Relaxed surfaces of RuTaO4 (Cmmm)

Miller indices refer to the conventional cell with roughly a = 6.5 Å, b = 6.6 Å, c = 3.1 Å. A slab's termination, or an adsorbate's site, needn't be the most stable one. Unless it was free, the lattice is the bulk crystal's, which may come from another functional.

A (100) slab (12 O, 3 Ru and 3 Ta atoms, net moment 4 μB), relaxed in RPBE:
18
Lattice="3.0858 0 0 0 6.7335 0 0 0 24.3118" pbc="T T F"
O 0 0 7.507
Ta 1.543 0 8.682
O 1.543 2.036 8.685
O 1.543 4.698 8.685
Ru 0 3.367 8.795
O 0 0 10.089
O 0 3.367 10.837
Ru 0 0 12.156
O 1.543 1.36 12.156
Ta 1.543 3.367 12.156
O 1.543 5.373 12.156
O 0 3.367 13.474
O 0 0 14.223
Ru 0 3.367 15.517
Ta 1.543 0 15.63
O 1.543 2.036 15.626
O 1.543 4.698 15.626
O 0 0 16.805

A (100) slab with O added as an adsorbate (25 O, 6 Ru and 6 Ta atoms, net moment 6 μB), relaxed in RPBE with the first 22 atoms held:
37
Lattice="6.1716 0 0 0 6.7335 0 0 0 24.3118" pbc="T T F"
O 0 0 6.257
O 3.086 0 6.257
Ta 1.543 0 7.432
Ta 4.629 0 7.432
O 1.543 2.036 7.435
O 4.629 2.036 7.435
O 1.543 4.698 7.435
O 4.629 4.698 7.435
Ru 0 3.367 7.545
Ru 3.086 3.367 7.545
O 0 0 8.839
O 3.086 0 8.839
O 0 3.367 9.587
O 3.086 3.367 9.587
Ru 0 0 10.906
Ru 3.086 0 10.906
O 1.543 1.36 10.906
O 4.629 1.36 10.906
Ta 1.543 3.367 10.906
Ta 4.629 3.367 10.906
O 1.543 5.373 10.906
O 4.629 5.373 10.906
O 0 3.367 12.179
O 3.086 3.367 12.24
O 0 0 12.956
O 3.086 0 12.966
Ru 3.086 3.367 14.23
O 1.54 2.056 14.337
O 4.631 2.056 14.337
O 1.54 4.678 14.337
O 4.631 4.678 14.337
Ta 1.541 0 14.362
Ta 4.631 0 14.362
Ru 0 3.367 14.601
O 0 0 15.527
O 3.086 0 15.53
O 0 3.367 16.314

A (100) slab with Cl added as an adsorbate (1 Cl, 24 O, 6 Ru and 6 Ta atoms, net moment 8.6 μB), relaxed in RPBE with the first 22 atoms held:
37
Lattice="6.1716 0 0 0 6.7335 0 0 0 24.3118" pbc="T T F"
O 0 0 6.257
O 3.086 0 6.257
Ta 1.543 0 7.432
Ta 4.629 0 7.432
O 1.543 2.036 7.435
O 4.629 2.036 7.435
O 1.543 4.698 7.435
O 4.629 4.698 7.435
Ru 0 3.367 7.545
Ru 3.086 3.367 7.545
O 0 0 8.839
O 3.086 0 8.839
O 0 3.367 9.587
O 3.086 3.367 9.587
Ru 0 0 10.906
Ru 3.086 0 10.906
O 1.543 1.36 10.906
O 4.629 1.36 10.906
Ta 1.543 3.367 10.906
Ta 4.629 3.367 10.906
O 1.543 5.373 10.906
O 4.629 5.373 10.906
O 3.089 3.367 12.218
O 6.17 3.367 12.202
O 0.013 0.004 12.948
O 3.073 0.004 12.952
O 4.615 2.017 14.3
O 1.552 2.065 14.348
Ru 3.113 3.369 14.255
O 1.551 4.677 14.347
O 4.613 4.722 14.3
Ta 1.529 0.002 14.366
Ta 4.616 0.003 14.365
Ru 6.139 3.369 14.404
O 3.079 0.005 15.527
O 6.165 0.004 15.519
Cl 6.08 3.371 16.675

A (100) slab (24 O, 6 Ru and 6 Ta atoms, net moment 8.1 μB), relaxed in RPBE with the first 22 atoms held:
36
Lattice="6.1716 0 0 0 6.7335 0 0 0 24.3118" pbc="T T F"
O 0 0 6.257
O 3.086 0 6.257
Ta 1.543 0 7.432
Ta 4.629 0 7.432
O 1.543 2.036 7.435
O 4.629 2.036 7.435
O 1.543 4.698 7.435
O 4.629 4.698 7.435
Ru 0 3.367 7.545
Ru 3.086 3.367 7.545
O 0 0 8.839
O 3.086 0 8.839
O 0 3.367 9.587
O 3.086 3.367 9.587
Ru 0 0 10.906
Ru 3.086 0 10.906
O 1.543 1.36 10.906
O 4.629 1.36 10.906
Ta 1.543 3.367 10.906
Ta 4.629 3.367 10.906
O 1.543 5.373 10.906
O 4.629 5.373 10.906
O 0 3.368 12.223
O 3.086 3.368 12.223
O 0.001 0.004 12.974
O 3.085 0.004 12.973
Ru 3.087 3.372 14.267
Ru 6.169 3.372 14.269
Ta 1.535 0.006 14.38
Ta 4.621 0.006 14.381
O 1.542 2.042 14.378
O 4.63 2.04 14.377
O 1.541 4.703 14.38
O 4.63 4.705 14.379
O 3.082 0.007 15.555
O 6.168 0.007 15.555
